Relaxed structures from a DFT study of an O vacancy holding one H in amorphous In-Ga-Zn oxide (In:Ga:Zn = 10:1:1)

They can include metastable forms and reference structures, such as a clean host or a free molecule. Learned potentials proposed many of the starting structures, and made any amorphous part.

A periodic cell (Ga6HIn60O104Zn6, charge +1), relaxed in r2SCAN:
177
Lattice="13.2396 0 0 0 13.2396 0 0 0 13.2396" pbc="T T T"
In 11.831 10.656 0.01
Zn 9.08 12.125 0.058
In 8.452 3.34 0.406
O 5.038 7.861 0.428
O 1.091 3.48 0.512
In 0.821 7.951 0.549
In 6.298 9.752 0.472
In 2.143 11.449 0.631
O 7.175 11.878 0.555
O 9.405 1.504 0.704
O 11.267 12.559 0.732
O 6.057 1.126 0.765
O 3.479 2.791 1.116
In 5.996 6.003 1.052
O 8.002 6.262 1.109
O 2.514 6.742 1.093
O 1.585 0.364 1.194
In 11.125 5.566 1.249
O 6.555 3.807 1.332
In 9.394 8.449 1.296
O 3.951 12.276 1.29
O 2.253 9.463 1.462
O 0.213 11.097 1.494
O 12.079 1.78 1.678
In 3.134 4.81 1.667
O 7.751 9.417 1.971
O 9.541 4.077 2.12
In 12.916 13.067 2.102
In 7.164 0.072 2.193
In 3.772 8.175 2.324
O 5.098 9.986 2.265
In 0.205 3.289 2.357
In 3.078 1.336 2.506
O 0.007 7.878 2.533
O 10.639 9.732 2.469
In 10.078 2.101 2.604
O 10.247 6.925 2.643
O 4.727 5.882 2.735
H 8.875 12.422 2.694
O 12.11 4.711 2.965
Ga 4.384 11.593 2.99
Ga 6.492 3.052 3.068
O 7.902 1.807 3.189
O 1.739 4.783 3.226
In 0.999 9.799 3.19
In 8.687 5.617 3.302
O 4.936 2.246 3.55
Zn 6.531 9.042 3.466
In 9.226 10.799 3.486
O 1.395 2.111 3.629
In 11.51 8.297 3.744
O 5.965 12.425 3.699
O 2.879 10.751 3.922
O 3.491 13.178 3.873
In 0.9 6.566 4.019
O 7.561 7.178 4.064
O 2.257 8.132 4.082
O 0.251 12.779 4.081
O 4.922 8.191 4.195
O 10.893 1.335 4.27
O 6.981 4.419 4.261
O 12.783 9.847 4.642
In 5.648 6.241 4.675
O 7.743 9.974 4.677
In 5.216 0.781 5.009
O 12.271 6.748 5.033
In 1.815 3.664 5.084
O 9.557 4.814 5.139
In 12.841 1.209 5.177
In 11.613 4.764 5.161
O 10.143 11.635 5.22
In 2.092 12.35 5.205
In 3.513 9.281 5.399
O 12.972 3.258 5.523
O 10.321 8.71 5.471
In 9.737 0.367 5.664
In 8.338 8.107 5.845
O 7.659 13.198 5.839
O 1.387 5.574 5.894
In 8.014 3.675 6.026
O 4.382 5.141 5.98
In 11.449 10.375 6.231
In 7.086 11.261 6.191
O 2.989 2.606 6.332
O 5.179 10.347 6.322
O 6.228 2.319 6.394
O 6.472 7.159 6.5
O 3.916 13.235 6.454
O 0.973 0.291 6.628
O 2.453 10.776 6.655
O 9.147 2.094 6.832
Zn 11.543 7.454 6.806
O 11.567 0.54 6.875
In 2.942 6.225 7.029
In 4.688 3.474 7.228
O 3.682 8.087 7.166
O 7.68 9.614 7.332
O 11.552 5.47 7.417
O 12.635 9.034 7.434
O 9.56 7.397 7.626
In 7.34 0.933 7.728
In 5.653 8.758 7.741
In 2.553 1.099 7.829
Zn 1.225 9.903 7.816
In 4.224 11.621 7.779
O 7.808 4.667 7.928
Zn 6.505 6.09 8.085
O 6.383 12.272 8.119
Ga 12.935 13.155 8.076
O 10.546 10.686 8.313
In 10.647 1.937 8.423
In 9.677 5.494 8.522
In 13.13 4.83 8.586
O 12.663 2.834 8.736
O 0.147 11.415 8.687
O 5.077 4.927 8.846
O 1.896 5.581 8.794
In 9.023 9.102 8.806
O 3.604 2.595 8.893
O 8.975 0.508 9.078
O 6.967 7.766 9.159
O 3.597 12.981 9.216
O 1.006 0.676 9.295
O 4.895 10.126 9.272
O 6.555 2.023 9.356
O 11.709 0.422 9.528
O 9.884 3.55 9.518
O 2.054 9.289 9.452
In 12.15 9.664 9.487
O 12.918 7.723 9.918
In 10.234 12.151 9.92
In 6.416 11.333 10.082
In 4.651 1.232 10.234
In 6.582 3.98 10.175
In 3.175 4.243 10.177
In 1.697 7.399 10.222
O 8.4 10.752 10.205
Ga 13.173 1.912 10.342
O 10.368 8.755 10.41
O 12.444 5.113 10.6
O 9.967 5.997 10.561
In 0.68 12.201 10.665
In 8.029 1.119 10.887
O 4.201 7.611 10.901
O 1.476 3.004 11.003
Ga 10.797 4.183 11.019
In 6.186 7.589 11.039
In 3.445 9.775 10.986
O 12.003 11.201 11.07
O 6.268 13.172 11.078
O 4.804 3.287 11.168
O 6.923 5.657 11.391
O 2.291 5.693 11.469
In 11.649 7.259 11.495
O 11.789 2.65 11.555
Zn 9.065 9.542 11.626
O 9.604 13.196 11.723
O 7.514 2.878 11.837
O 2.187 11.335 11.8
O 0.191 0.652 11.901
O 5.24 10.647 12.006
In 0.549 4.614 12.138
O 2.188 8.283 12.145
O 3.816 0.96 12.177
In 8.7 6.231 12.271
O 7.583 8.447 12.297
Ga 3.503 6.891 12.609
O 10.023 4.488 12.744
O 12.566 8.849 12.698
In 11.277 1.089 12.84
In 1.903 1.694 12.775
In 5.263 12.717 12.934
O 10.286 7.234 13.128
In 5.189 2.83 13.151
O 4.418 5.2 13.175
O 12.775 6.099 13.219
O 9.745 10.289 13.208

A periodic cell (Ga6HIn60O104Zn6, charge +1), relaxed in HSE06:
177
Lattice="13.2396 0 0 0 13.2396 0 0 0 13.2396" pbc="T T T"
Zn 9.06 12.109 0.066
In 8.45 3.356 0.409
O 0.99 3.4 0.455
O 5.027 7.87 0.514
In 6.268 9.739 0.469
In 0.821 7.945 0.561
In 2.125 11.453 0.613
O 7.159 11.888 0.584
O 9.409 1.528 0.701
O 11.289 12.564 0.712
O 5.995 1.107 0.77
O 3.433 2.838 1.116
In 6.009 6.015 1.083
O 8.005 6.187 1.081
O 2.532 6.754 1.13
O 1.578 0.368 1.173
In 11.119 5.562 1.236
O 6.547 3.779 1.322
In 9.407 8.463 1.304
O 3.925 12.259 1.273
O 2.239 9.481 1.458
O 0.213 11.11 1.492
O 12.062 1.76 1.703
In 3.198 4.847 1.733
O 7.703 9.324 1.914
O 9.536 4.062 2.125
In 12.923 13.072 2.092
In 7.112 0.071 2.204
In 0.198 3.286 2.328
In 3.768 8.244 2.323
O 5.101 10.029 2.287
In 3.041 1.36 2.48
O 0.02 7.88 2.54
O 10.608 9.715 2.51
In 10.062 2.091 2.608
O 10.254 6.917 2.629
H 8.859 12.4 2.703
O 4.8 5.801 2.78
O 12.107 4.695 2.931
Ga 4.358 11.623 2.99
Ga 6.492 3.058 3.069
O 7.881 1.788 3.157
O 1.733 4.79 3.208
In 0.995 9.806 3.182
In 8.712 5.602 3.31
O 4.915 2.276 3.532
Zn 6.544 9.054 3.46
In 9.278 10.836 3.541
O 1.389 2.139 3.604
In 11.52 8.276 3.741
O 5.919 12.479 3.727
O 3.44 13.205 3.845
O 2.87 10.766 3.93
In 0.936 6.582 4.011
O 7.596 7.153 4.086
O 2.268 8.159 4.067
O 0.247 12.81 4.075
O 4.928 8.181 4.169
O 10.87 1.355 4.287
O 7.015 4.395 4.277
O 12.788 9.829 4.628
In 5.678 6.248 4.693
O 7.768 9.99 4.666
In 5.124 0.831 4.996
O 12.303 6.732 5.018
In 1.811 3.66 5.067
O 9.6 4.777 5.109
In 11.638 4.762 5.121
In 12.825 1.218 5.176
O 10.237 11.644 5.225
In 2.077 12.353 5.204
In 3.524 9.287 5.387
O 12.982 3.262 5.507
O 10.339 8.688 5.473
In 9.773 0.358 5.697
O 1.455 5.581 5.848
In 8.35 8.113 5.851
O 7.749 13.148 5.894
In 8.054 3.664 6.018
O 4.449 5.165 6.047
In 11.475 10.341 6.226
In 7.08 11.256 6.191
O 3.002 2.628 6.325
O 5.182 10.352 6.32
O 6.217 2.282 6.392
O 3.875 13.229 6.429
O 6.481 7.191 6.49
O 0.97 0.301 6.62
O 2.459 10.774 6.652
Zn 11.56 7.442 6.805
O 11.581 0.569 6.881
O 9.145 2.086 6.852
In 2.958 6.22 7.036
O 3.696 8.079 7.133
In 4.709 3.465 7.239
O 7.689 9.621 7.323
O 11.576 5.489 7.434
O 12.639 9.038 7.448
O 9.563 7.415 7.639
In 7.341 0.929 7.728
In 5.651 8.766 7.729
In 2.547 1.111 7.816
Zn 1.251 9.906 7.845
In 4.224 11.634 7.764
O 7.861 4.7 7.853
Zn 6.52 6.072 8.052
O 6.366 12.28 8.112
Ga 12.938 13.16 8.075
O 10.548 10.697 8.323
In 10.638 1.943 8.443
In 9.694 5.516 8.527
In 13.119 4.814 8.613
O 12.655 2.829 8.737
O 0.155 11.416 8.694
O 1.885 5.578 8.785
In 9.034 9.128 8.794
O 3.603 2.597 8.889
O 5.116 4.895 8.865
O 8.962 0.52 9.1
O 6.936 7.765 9.123
O 3.602 13.006 9.18
O 1.001 0.679 9.284
O 4.894 10.143 9.263
O 6.539 2.014 9.364
O 2.1 9.234 9.45
O 11.696 0.409 9.51
O 9.915 3.584 9.499
In 12.132 9.673 9.485
In 10.224 12.161 9.923
O 12.915 7.758 9.967
In 6.408 11.339 10.066
In 4.635 1.226 10.238
In 6.546 3.949 10.22
In 3.157 4.22 10.175
In 1.677 7.387 10.25
O 8.38 10.749 10.198
Ga 13.161 1.911 10.339
O 10.357 8.77 10.406
O 12.462 5.099 10.615
O 9.992 6.007 10.571
In 0.671 12.206 10.656
In 8.007 1.1 10.9
O 1.464 3.012 10.987
Ga 10.806 4.186 11.022
O 4.234 7.649 10.98
In 6.208 7.557 10.996
In 3.45 9.761 10.99
O 12.006 11.2 11.06
O 6.247 13.159 11.079
O 4.777 3.273 11.202
O 6.965 5.649 11.34
O 11.744 2.61 11.527
O 2.312 5.686 11.46
In 11.637 7.288 11.518
Zn 9.042 9.536 11.629
O 9.578 13.179 11.726
O 7.533 2.863 11.837
O 2.162 11.309 11.786
O 0.189 0.646 11.875
O 5.226 10.649 12.019
In 0.571 4.633 12.143
O 3.783 0.945 12.165
O 2.176 8.256 12.159
In 8.707 6.228 12.266
O 7.561 8.425 12.271
Ga 3.515 6.9 12.644
In 1.875 1.682 12.745
O 10.029 4.492 12.747
O 12.554 8.852 12.745
In 11.251 1.098 12.852
In 5.24 12.707 12.932
O 10.271 7.242 13.132
In 5.154 2.821 13.183
O 4.435 5.233 13.205
O 12.776 6.104 13.218
O 9.754 10.284 13.207
In 11.834 10.675 13.22

A periodic cell (Ga6HIn60O104Zn6, charge -1), relaxed in r2SCAN:
177
Lattice="13.2396 0 0 0 13.2396 0 0 0 13.2396" pbc="T T T"
Zn 9.062 12.078 0.091
O 4.896 7.883 0.364
In 6.211 9.63 0.361
O 1.091 3.452 0.534
In 8.44 3.56 0.469
O 7.147 11.604 0.51
In 0.818 7.96 0.552
O 11.195 12.534 0.574
O 9.414 1.67 0.68
In 2.062 11.495 0.668
O 8 5.739 0.791
O 6.122 0.922 0.968
O 3.514 2.753 1.144
In 6.048 6.154 1.054
O 2.478 6.72 1.114
In 11.112 5.598 1.243
O 1.516 0.354 1.276
In 9.34 8.505 1.341
O 3.898 12.24 1.329
O 6.477 3.693 1.432
O 2.219 9.476 1.466
O 0.134 11.078 1.504
O 7.328 8.411 1.641
O 12.06 1.757 1.732
In 3.228 4.803 1.653
O 9.648 4.091 2.212
O 5.118 9.982 2.247
In 12.702 12.961 2.236
In 3.746 8.182 2.33
In 7.372 13.086 2.326
In 0.207 3.265 2.378
O 13.189 7.915 2.523
O 10.515 9.758 2.504
In 3.057 1.313 2.558
In 10.052 2.055 2.633
O 10.186 6.931 2.641
O 4.775 5.95 2.716
O 12.238 4.819 2.974
Ga 4.379 11.561 3.014
Ga 6.506 2.954 3.127
H 11.087 12.558 3.149
O 1.826 4.779 3.213
In 0.972 9.8 3.203
O 7.941 1.752 3.321
In 9.498 11.354 3.332
In 8.754 5.53 3.427
Zn 6.572 9.016 3.354
O 1.414 2.14 3.681
O 4.92 2.237 3.666
In 11.454 8.332 3.748
O 5.977 12.291 3.832
In 0.857 6.535 3.937
O 2.848 10.747 3.926
O 3.544 13.155 3.904
O 7.599 7.087 4.087
O 2.226 8.125 4.064
O 4.942 8.21 4.192
O 0.328 12.833 4.172
O 7.001 4.37 4.301
O 7.93 9.947 4.348
O 10.866 1.667 4.457
O 12.7 9.93 4.599
In 5.664 6.243 4.674
O 12.253 6.763 5.012
In 5.286 0.743 5.061
In 1.866 3.714 5.086
In 12.856 1.257 5.233
In 11.65 4.756 5.186
In 2.118 12.381 5.248
O 9.595 4.799 5.253
In 3.509 9.288 5.375
O 9.974 11.681 5.407
O 10.373 8.7 5.532
O 13.041 3.304 5.599
In 9.708 0.467 5.684
In 8.37 8.146 5.759
In 7.126 11.234 5.772
O 7.574 0 5.859
O 1.397 5.635 5.856
O 4.381 5.144 5.974
In 7.997 3.647 6.074
O 5.203 10.417 6.228
In 11.411 10.419 6.247
O 3.901 0.055 6.491
O 6.217 2.322 6.479
O 2.911 2.695 6.466
O 6.481 7.178 6.474
O 0.978 0.318 6.693
O 2.485 10.792 6.668
Zn 11.553 7.47 6.8
O 11.563 0.564 6.909
O 9.101 2.083 6.931
In 2.945 6.252 7.016
O 3.706 8.11 7.134
O 7.717 9.701 7.139
In 4.674 3.488 7.261
O 11.582 5.493 7.432
O 12.646 9.067 7.416
O 9.539 7.405 7.617
In 5.699 8.839 7.625
In 7.316 0.886 7.797
Zn 1.23 9.941 7.815
In 4.286 11.661 7.77
In 2.549 1.111 7.894
O 7.811 4.683 7.929
Zn 6.521 6.107 8.063
Ga 12.929 13.169 8.105
O 6.334 12.309 8.216
O 10.537 10.7 8.318
In 10.637 1.924 8.486
In 9.683 5.507 8.505
In 13.152 4.802 8.579
In 8.978 9.145 8.731
O 0.141 11.423 8.699
O 12.673 2.812 8.764
O 1.911 5.577 8.785
O 5.071 4.936 8.86
O 3.648 2.567 8.961
O 6.991 7.87 9.043
O 8.962 0.525 9.149
O 4.89 10.105 9.221
O 1.001 0.672 9.342
O 3.577 12.954 9.261
O 6.556 1.989 9.441
O 2.021 9.275 9.444
O 9.906 3.574 9.537
In 12.128 9.653 9.465
O 11.698 0.396 9.564
O 12.907 7.721 9.917
In 10.194 12.148 9.945
In 6.375 11.333 10.109
In 6.524 3.928 10.216
In 3.188 4.213 10.228
In 1.688 7.372 10.212
O 8.368 10.742 10.174
In 4.64 1.177 10.312
Ga 13.202 1.914 10.387
O 10.339 8.757 10.368
O 10.057 6.017 10.53
O 12.51 5.089 10.598
In 0.639 12.198 10.688
O 4.136 7.585 10.838
In 6.117 7.557 10.854
In 8.001 1.128 10.982
O 1.504 2.98 11.049
Ga 10.851 4.2 11.024
In 3.394 9.777 10.962
O 11.965 11.178 11.049
O 7.022 5.699 11.086
O 6.26 13.151 11.177
O 4.781 3.24 11.269
O 2.287 5.671 11.48
In 11.644 7.283 11.509
O 11.81 2.64 11.554
Zn 9.024 9.514 11.585
O 2.118 11.309 11.833
O 9.538 13.173 11.758
O 0.208 0.647 11.933
O 5.159 10.614 11.947
O 7.43 2.87 11.961
In 8.708 6.305 12.131
O 2.163 8.261 12.133
O 7.536 8.356 12.109
In 0.56 4.606 12.175
O 3.854 0.903 12.281
Ga 3.486 6.884 12.61
O 10.122 4.523 12.734
O 12.571 8.855 12.682
In 1.915 1.657 12.842
In 11.242 1.138 12.871
In 5.296 12.616 13.038
O 10.241 7.282 13.141
In 5.291 2.642 13.235
O 4.471 5.269 13.178
O 12.77 6.122 13.21
O 9.691 10.213 13.204
In 11.797 10.643 13.197

A periodic cell (Ga6HIn60O104Zn6, charge -1), relaxed in HSE06:
177
Lattice="13.2396 0 0 0 13.2396 0 0 0 13.2396" pbc="T T T"
In 5.275 2.614 0.027
Zn 9.052 12.055 0.086
O 4.869 7.938 0.433
In 6.205 9.639 0.372
O 1.02 3.387 0.488
In 8.421 3.557 0.461
O 7.136 11.589 0.506
O 11.197 12.535 0.545
In 0.818 7.953 0.568
O 9.412 1.685 0.688
O 7.957 5.71 0.698
In 2.046 11.507 0.651
O 6.102 0.888 0.972
In 6.07 6.246 1.082
O 2.497 6.739 1.15
O 3.501 2.806 1.155
In 11.095 5.572 1.228
O 1.528 0.363 1.258
In 9.333 8.482 1.338
O 3.889 12.203 1.301
O 6.485 3.649 1.429
O 2.199 9.5 1.469
O 0.131 11.1 1.497
O 7.319 8.383 1.64
O 12.045 1.739 1.739
In 3.305 4.848 1.706
O 9.603 4.093 2.207
In 12.685 12.961 2.235
In 0.204 3.256 2.348
In 3.736 8.256 2.334
O 5.139 10.017 2.273
In 7.359 13.086 2.35
In 3.028 1.347 2.539
O 13.209 7.911 2.534
O 10.461 9.719 2.539
In 10.038 2.068 2.639
O 10.191 6.905 2.627
O 4.856 5.91 2.748
O 12.199 4.76 2.938
Ga 4.367 11.591 3.009
Ga 6.52 2.959 3.137
H 11.084 12.53 3.122
O 1.827 4.795 3.197
In 0.966 9.814 3.199
O 7.936 1.738 3.314
In 9.49 11.344 3.338
Zn 6.573 9.023 3.358
In 8.79 5.516 3.478
O 1.415 2.171 3.656
O 4.919 2.261 3.662
In 11.461 8.308 3.734
In 0.909 6.559 3.941
O 2.851 10.763 3.931
O 5.951 12.338 3.857
O 3.511 13.182 3.871
O 7.631 7.067 4.117
O 2.235 8.164 4.059
O 4.935 8.205 4.177
O 0.335 12.862 4.162
O 7.038 4.351 4.327
O 10.857 1.615 4.44
O 7.913 9.95 4.377
O 12.698 9.908 4.584
In 5.69 6.256 4.697
In 5.224 0.774 5.048
O 12.291 6.744 4.989
In 1.859 3.712 5.072
In 12.839 1.253 5.236
O 9.649 4.743 5.243
In 11.687 4.755 5.154
In 2.112 12.389 5.241
In 3.517 9.303 5.374
O 10.044 11.669 5.381
O 10.384 8.655 5.524
O 13.047 3.296 5.577
In 9.73 0.438 5.704
O 1.458 5.64 5.823
In 8.37 8.165 5.776
In 7.109 11.236 5.785
O 7.646 13.196 5.904
O 4.435 5.166 6.024
In 8.031 3.625 6.076
O 5.199 10.426 6.237
In 11.411 10.377 6.231
O 3.872 0.055 6.467
O 6.21 2.293 6.481
O 2.92 2.721 6.463
O 6.485 7.211 6.479
O 0.977 0.323 6.686
O 2.483 10.798 6.663
Zn 11.568 7.457 6.793
O 11.572 0.576 6.91
O 9.109 2.063 6.937
In 2.963 6.245 7.027
O 3.713 8.104 7.107
O 7.716 9.714 7.146
In 4.691 3.484 7.268
O 11.61 5.512 7.444
O 12.637 9.073 7.424
O 9.534 7.422 7.637
In 5.688 8.852 7.626
In 7.314 0.883 7.799
Zn 1.247 9.946 7.843
In 4.279 11.68 7.763
In 2.539 1.129 7.882
O 7.863 4.717 7.86
Zn 6.55 6.104 8.056
Ga 12.929 13.167 8.102
O 6.31 12.33 8.226
O 10.524 10.702 8.325
In 10.634 1.923 8.497
In 9.705 5.523 8.508
In 13.144 4.789 8.604
In 8.969 9.159 8.734
O 0.142 11.419 8.708
O 12.673 2.807 8.762
O 1.897 5.586 8.779
O 5.093 4.914 8.867
O 3.643 2.574 8.962
O 6.966 7.897 9.033
O 8.947 0.536 9.164
O 4.877 10.131 9.209
O 3.574 12.99 9.23
O 0.991 0.672 9.328
O 6.536 1.989 9.446
O 2.061 9.228 9.442
O 11.681 0.377 9.541
O 9.946 3.6 9.51
In 12.097 9.658 9.458
In 10.178 12.155 9.943
O 12.901 7.755 9.966
In 6.36 11.335 10.1
In 3.174 4.198 10.228
In 1.667 7.366 10.236
O 8.344 10.739 10.177
In 4.626 1.179 10.315
In 6.481 3.907 10.259
Ga 13.199 1.913 10.384
O 10.321 8.763 10.372
O 10.101 6.018 10.534
O 12.538 5.063 10.614
In 0.625 12.198 10.681
In 6.138 7.533 10.838
O 4.171 7.624 10.907
In 7.973 1.11 10.983
O 1.497 2.987 11.038
Ga 10.869 4.192 11.023
O 7.095 5.702 10.957
In 3.397 9.767 10.968
O 11.961 11.171 11.04
O 6.234 13.143 11.173
O 4.755 3.243 11.305
O 11.768 2.59 11.524
O 2.309 5.671 11.472
In 11.635 7.31 11.537
Zn 8.999 9.508 11.592
O 2.096 11.293 11.82
O 9.505 13.16 11.754
O 0.222 0.64 11.907
O 5.152 10.613 11.945
O 7.425 2.85 11.956
In 8.721 6.281 12.097
O 2.149 8.242 12.146
O 7.516 8.338 12.117
In 0.59 4.627 12.185
O 3.846 0.911 12.285
Ga 3.498 6.908 12.64
O 10.127 4.506 12.731
O 12.553 8.851 12.739
In 1.897 1.646 12.817
In 11.209 1.147 12.885
In 5.291 12.601 13.035
O 10.22 7.265 13.139
O 4.506 5.34 13.206
O 12.768 6.119 13.214
O 9.695 10.195 13.211
In 11.793 10.654 13.177

A periodic cell (Ga6HIn60O104Zn6, charge +1), relaxed in r2SCAN:
177
Lattice="13.2396 0 0 0 13.2396 0 0 0 13.2396" pbc="T T T"
O 12.769 6.022 0.066
Zn 9.158 12.073 0.13
In 6.31 9.656 0.421
O 7.188 11.689 0.399
In 8.422 3.22 0.463
O 1.281 3.578 0.547
O 5.007 7.832 0.494
In 0.786 7.923 0.587
In 2.126 11.501 0.626
O 11.249 12.533 0.742
O 6.222 0.957 0.844
O 9.615 1.59 0.814
In 5.951 5.934 0.964
O 7.935 6.253 1.124
O 1.608 0.377 1.221
O 3.596 2.736 1.179
In 11.056 5.51 1.229
O 2.534 6.789 1.198
O 6.503 3.731 1.291
In 9.435 8.433 1.311
O 3.956 12.271 1.299
O 2.182 9.522 1.444
O 12.304 1.777 1.53
In 3.014 4.758 1.544
O 0.189 11.127 1.491
O 7.72 9.296 1.916
O 9.384 4.103 2.118
In 7.294 13.003 2.189
In 12.888 13.063 2.161
In 3.708 8.34 2.274
O 5.123 9.994 2.255
In 0.323 3.274 2.361
O 10.583 9.729 2.526
In 3.109 1.289 2.555
In 10.508 2.422 2.604
O 13.238 7.909 2.566
O 10.271 6.875 2.655
O 4.862 5.289 2.797
O 11.864 4.295 2.924
H 9.217 0.549 3.047
Ga 4.405 11.588 2.997
Ga 5.809 3.645 3.052
O 1.666 4.823 3.216
In 0.958 9.879 3.21
In 8.657 5.618 3.322
In 9.112 10.961 3.313
O 8.634 1.217 3.449
Zn 6.547 8.983 3.436
O 4.917 2.215 3.634
O 1.47 2.128 3.688
O 5.998 12.346 3.717
In 11.487 8.31 3.763
O 2.917 10.734 3.913
O 3.582 13.154 3.914
O 11.196 1.193 4.1
In 0.942 6.641 4.066
O 7.557 7.163 4.096
O 4.888 8.055 4.062
O 2.237 8.222 4.085
O 0.394 12.741 4.079
O 6.968 4.407 4.305
O 7.775 9.917 4.629
O 12.737 9.88 4.65
In 5.673 6.236 4.752
In 5.372 0.731 5.036
O 12.266 6.688 4.98
In 1.833 3.718 5.116
O 9.557 4.758 5.134
In 12.963 1.189 5.216
In 11.611 4.728 5.215
O 9.998 11.67 5.218
In 2.183 12.338 5.235
In 9.704 0.469 5.429
In 3.552 9.265 5.386
O 10.366 8.667 5.537
O 13.011 3.268 5.572
O 7.526 0.003 5.822
In 8.363 8.121 5.843
O 1.442 5.64 5.901
In 7.998 3.654 6.045
O 4.4 5.116 6.014
In 7.15 11.244 6.113
In 11.381 10.431 6.214
O 5.218 10.335 6.272
O 6.246 2.339 6.447
O 2.922 2.679 6.449
O 3.971 0.039 6.481
O 6.488 7.162 6.518
O 1.025 0.251 6.656
O 2.506 10.759 6.669
O 9.18 2.058 6.764
Zn 11.552 7.465 6.803
O 11.594 0.536 6.853
In 2.984 6.205 7.102
O 3.733 8.068 7.135
In 4.688 3.449 7.282
O 7.704 9.624 7.32
O 11.561 5.48 7.421
O 12.63 9.058 7.41
O 9.544 7.376 7.647
In 7.357 0.898 7.746
In 5.684 8.773 7.728
Zn 1.225 9.906 7.796
In 4.28 11.629 7.762
In 2.571 1.092 7.864
O 7.812 4.648 7.936
Zn 6.516 6.07 8.096
O 6.415 12.234 8.135
Ga 12.938 13.143 8.072
O 10.542 10.688 8.319
In 10.663 1.9 8.379
In 9.675 5.478 8.531
In 13.125 4.827 8.606
O 0.155 11.407 8.688
O 12.675 2.832 8.754
O 1.897 5.559 8.823
In 9.028 9.093 8.809
O 5.075 4.924 8.889
O 3.624 2.571 8.96
O 8.99 0.505 9.088
O 6.973 7.753 9.145
O 4.893 10.105 9.245
O 3.603 12.946 9.234
O 1.009 0.668 9.302
O 6.568 1.997 9.382
O 2.035 9.257 9.446
O 11.718 0.416 9.543
O 9.91 3.515 9.501
In 12.15 9.654 9.464
O 12.892 7.707 9.908
In 10.239 12.141 9.937
In 6.418 11.29 10.088
In 6.548 3.936 10.228
In 3.174 4.224 10.247
In 1.66 7.383 10.247
O 8.408 10.734 10.213
In 4.663 1.186 10.255
Ga 13.179 1.894 10.347
O 10.37 8.743 10.41
O 12.409 5.132 10.617
O 9.918 5.963 10.578
In 0.683 12.19 10.655
In 8.03 1.066 10.901
O 4.171 7.613 10.922
O 1.487 2.97 11.05
Ga 10.773 4.156 11.028
In 6.158 7.539 10.992
In 3.425 9.77 10.962
O 12.014 11.184 11.069
O 6.264 13.131 11.084
O 4.793 3.246 11.236
O 6.869 5.612 11.438
O 2.226 5.684 11.489
In 11.609 7.244 11.481
O 11.855 2.685 11.593
Zn 9.046 9.515 11.632
O 2.178 11.329 11.8
O 9.612 13.183 11.76
O 0.215 0.635 11.913
O 7.454 2.784 11.902
O 5.202 10.577 11.973
In 0.495 4.567 12.143
O 3.882 0.918 12.24
O 2.151 8.267 12.176
O 7.57 8.375 12.244
In 8.658 6.191 12.302
Ga 3.465 6.915 12.626
O 9.968 4.43 12.748
O 12.541 8.796 12.712
In 11.32 1.071 12.836
In 1.94 1.669 12.796
In 5.312 12.609 12.955
O 4.319 5.252 13.137
O 10.271 7.176 13.135
In 5.266 2.592 13.163
O 9.787 10.22 13.202
In 11.859 10.642 13.231
